Relaxed surfaces of Se2Bi2Te2Pb (R-3m)

Miller indices refer to the conventional cell with roughly a = 4.2 Å, c = 80.3 Å. A slab's termination, or an adsorbate's site, needn't be the most stable one. Unless it was free, the lattice is the bulk crystal's, which may come from another functional.

A (0001) slab (4 Bi, 2 Pb, 4 Se and 4 Te atoms), relaxed in r2SCAN+rVV10 with the first 8 atoms held:
14
Lattice="4.3133 0 0 -2.1566 3.7354 0 0 0 39.0585" pbc="T T F"
Bi 0 0 12.666
Te 2.157 1.245 14.417
Te 0 2.49 17.495
Bi 0 0 19.238
Se 2.157 1.245 21.093
Pb 0 2.49 22.869
Se 0 0 24.662
Pb 2.157 1.245 26.454
Te 0 0 7.234
Bi 2.157 1.245 8.979
Se 0 2.49 10.827
Se 0 2.49 28.221
Bi 0 0 30.088
Te 2.157 1.245 31.823

A (0 1 -1 14) slab (16 Bi, 8 Pb, 16 Se and 16 Te atoms), relaxed in r2SCAN+rVV10:
56
Lattice="4.3133 0 0 0 32.7086 0 0 0 24.7318" pbc="T T F"
Te 0 29.627 7.118
Te 2.157 8.871 7.325
Bi 2.157 27.663 7.33
Se 0 25.117 7.443
Pb 2.157 23.125 7.543
Bi 0 6.913 7.605
Se 2.157 4.397 7.716
Se 0 20.747 7.698
Te 2.157 0.079 7.828
Pb 2.157 18.66 7.8
Bi 0 2.353 7.931
Se 0 16.393 7.936
Te 0 12.034 8.107
Bi 2.157 14.23 8.196
Bi 0 25.394 10.289
Te 2.157 27.531 10.296
Se 2.157 23.137 10.432
Pb 0 20.977 10.498
Bi 2.157 4.689 10.584
Te 0 6.833 10.579
Bi 2.157 0.016 10.74
Se 0 2.42 10.657
Se 2.157 18.765 10.659
Pb 0 16.621 10.788
Se 2.157 14.377 10.9
Te 0 30.668 10.983
Bi 0 11.983 11.083
Te 2.157 9.933 11.256
Te 0 25.623 13.476
Bi 2.157 23.573 13.649
Te 2.157 4.888 13.749
Se 0 21.179 13.832
Pb 2.157 18.935 13.943
Bi 0 2.832 13.991
Se 2.157 0.428 14.075
Se 0 16.791 14.073
Bi 0 30.867 14.148
Pb 2.157 14.579 14.233
Te 2.157 28.723 14.152
Se 0 12.419 14.3
Te 0 8.025 14.435
Bi 2.157 10.162 14.442
Bi 0 21.326 16.535
Te 2.157 23.522 16.625
Bi 2.157 0.494 16.801
Se 2.157 19.163 16.796
Te 0 2.769 16.904
Pb 0 16.896 16.932
Se 2.157 14.808 17.034
Se 0 31.159 17.015
Bi 2.157 28.643 17.127
Pb 0 12.431 17.189
Se 2.157 10.439 17.289
Bi 0 7.893 17.401
Te 0 26.685 17.407
Te 2.157 5.929 17.614

A (0 1 -1 11) slab (32 Bi, 16 Pb, 32 Se and 32 Te atoms), relaxed in r2SCAN+rVV10:
112
Lattice="8.6265 0 0 2.1566 30.8801 0 0 0 27.8515" pbc="T T F"
Se 6.47 6.206 7.361
Te 2.14 29.732 7.535
Te 6.485 29.731 7.533
Bi 4.459 4.259 7.825
Bi 8.482 4.256 7.824
Te 2.156 1.958 7.924
Te 6.469 2.099 7.866
Bi 4.312 27.806 7.948
Bi 8.626 27.777 7.949
Se 2.161 25.277 8.295
Se 6.464 25.277 8.294
Pb 4.313 23.298 8.59
Pb 8.626 23.302 8.589
Se 2.154 20.947 8.983
Se 6.471 20.947 8.984
Pb 4.312 18.88 9.292
Pb 8.626 18.879 9.293
Se 2.157 16.638 9.658
Se 6.469 16.636 9.658
Te 4.301 9.132 9.76
Te 8.638 9.133 9.761
Bi 6.469 7.164 10.089
Bi 4.313 14.514 10.135
Bi 8.626 14.512 10.135
Bi 2.156 7.248 10.258
Te 2.156 12.317 10.267
Te 6.469 12.321 10.264
Se 4.332 4.622 10.504
Se 8.608 4.622 10.503
Bi 2.157 2.412 10.784
Te 4.313 27.967 10.897
Te 8.626 27.953 10.911
Bi 6.47 2.494 11.035
Bi 2.16 25.832 11.107
Bi 6.465 25.833 11.107
Te 4.333 0.303 11.217
Te 8.607 0.304 11.218
Se 4.312 23.596 11.462
Se 8.626 23.602 11.46
Pb 2.155 21.453 11.746
Pb 6.47 21.453 11.746
Se 4.313 19.27 12.125
Se 8.626 19.269 12.126
Pb 2.156 17.145 12.472
Pb 6.469 17.144 12.473
Se 4.313 14.925 12.81
Se 8.627 14.925 12.81
Bi 2.157 12.552 13.232
Bi 6.47 12.554 13.233
Te 2.156 7.374 13.256
Te 6.47 7.369 13.296
Te 4.316 10.527 13.603
Te 8.623 10.528 13.603
Bi 4.362 5.297 13.692
Bi 8.577 5.296 13.692
Se 6.47 3.038 13.855
Se 2.157 2.99 13.997
Bi 4.264 0.731 14.159
Bi 8.676 0.732 14.16
Te 2.16 26.381 14.248
Te 6.467 26.381 14.248
Bi 4.314 24.354 14.619
Bi 8.627 24.357 14.619
Te 4.313 29.539 14.556
Te 8.627 29.535 14.595
Se 2.156 21.983 15.042
Se 6.47 21.984 15.042
Pb 4.314 19.764 15.379
Pb 8.627 19.764 15.38
Se 2.157 17.64 15.726
Se 6.47 17.639 15.727
Pb 4.313 15.456 16.106
Pb 8.628 15.455 16.106
Se 2.157 13.306 16.392
Se 6.471 13.312 16.389
Te 4.293 5.726 16.635
Te 8.646 5.725 16.634
Bi 4.318 11.075 16.745
Bi 8.623 11.076 16.745
Bi 2.157 3.534 16.816
Te 2.157 8.956 16.941
Te 6.471 8.941 16.954
Bi 6.469 3.616 17.067
Se 4.295 1.406 17.347
Se 8.645 1.406 17.348
Te 4.314 24.588 17.588
Te 8.627 24.591 17.585
Bi 8.627 29.66 17.593
Bi 2.158 22.396 17.717
Bi 6.47 22.394 17.717
Bi 4.314 29.744 17.763
Te 2.146 27.775 18.091
Te 6.483 27.776 18.092
Se 4.314 20.272 18.193
Se 8.626 20.27 18.194
Pb 2.157 18.029 18.559
Pb 6.471 18.029 18.559
Se 4.312 15.961 18.868
Se 8.629 15.961 18.869
Pb 2.157 13.606 19.263
Pb 6.47 13.611 19.262
Se 4.319 11.632 19.557
Se 8.623 11.632 19.557
Te 6.471 4.07 19.927
Bi 2.158 9.131 19.902
Bi 6.471 9.102 19.904
Bi 0.144 1.773 20.027
Bi 4.168 1.769 20.027
Te 2.158 3.929 19.986
Te 4.298 7.177 20.318
Te 8.643 7.177 20.317
Se 4.314 30.702 20.49

A (01-15) slab (24 Bi, 12 Pb, 24 Se and 24 Te atoms), relaxed in r2SCAN+rVV10:
84
Lattice="8.6265 0 0 2.1566 28.368 0 0 0 25.393" pbc="T T F"
Te 2.155 17.772 7.185
Te 6.471 17.77 7.185
Se 8.616 0.052 7.401
Te 2.153 7.399 7.426
Te 6.468 7.415 7.427
Pb 4.128 26.484 8.14
Bi 4.311 16.064 8.166
Bi 8.627 16.063 8.164
Pb 8.826 26.489 8.158
Bi 8.616 5.677 8.33
Bi 4.32 5.666 8.352
Se 2.161 24.528 8.85
Se 6.449 24.304 9.023
Se 2.156 13.762 9.229
Se 6.469 13.761 9.23
Se 2.172 3.307 9.309
Se 6.448 3.295 9.326
Pb 8.619 1.337 9.882
Bi 8.558 22.349 9.902
Pb 4.323 1.548 10.005
Bi 4.388 22.356 10.001
Bi 8.628 11.848 10.08
Bi 4.311 11.852 10.079
Te 2.185 20.31 10.506
Te 6.446 20.305 10.502
Te 2.157 9.779 10.698
Te 6.469 9.776 10.702
Se 4.33 27.506 10.78
Se 8.612 27.535 10.818
Te 4.311 17.103 10.966
Te 8.627 17.107 10.962
Te 4.301 6.557 11.195
Te 8.632 6.567 11.179
Pb 2.15 25.639 11.619
Pb 6.476 25.592 11.569
Bi 6.47 15.135 11.748
Bi 2.155 15.134 11.753
Bi 2.135 4.545 11.873
Bi 6.482 4.574 11.968
Se 8.651 23.406 12.393
Se 4.293 23.481 12.566
Se 4.313 12.954 12.696
Se 8.627 12.954 12.696
Se 4.334 2.428 12.827
Se 8.602 2.502 13
Bi 2.145 21.334 13.425
Bi 6.491 21.363 13.52
Bi 2.156 10.774 13.645
Bi 6.471 10.775 13.64
Pb 2.15 0.316 13.824
Pb 6.476 0.27 13.774
Te 8.621 19.341 14.214
Te 4.326 19.352 14.198
Te 4.315 8.806 14.427
Te 8.626 8.801 14.431
Se 2.172 26.742 14.575
Se 6.454 26.771 14.613
Te 2.158 16.133 14.691
Te 6.47 16.13 14.695
Te 2.181 5.604 14.891
Te 6.442 5.598 14.887
Bi 4.315 14.057 15.314
Bi 8.625 14.061 15.313
Bi 4.238 3.553 15.392
Pb 4.303 24.361 15.388
Bi 8.695 3.56 15.491
Pb 8.634 24.572 15.511
Se 2.179 22.614 16.067
Se 6.455 22.601 16.084
Se 2.158 12.147 16.163
Se 6.47 12.147 16.164
Se 2.177 1.605 16.37
Se 6.466 1.38 16.543
Bi 4.306 20.243 17.041
Bi 8.637 20.232 17.063
Bi 4.315 9.845 17.227
Bi 8.626 9.846 17.229
Pb 10.584 27.787 17.235
Pb 6.655 27.793 17.253
Te 2.158 18.493 17.966
Te 6.473 18.51 17.967
Se 8.637 25.857 17.992
Te 2.156 8.139 18.208
Te 6.472 8.137 18.208
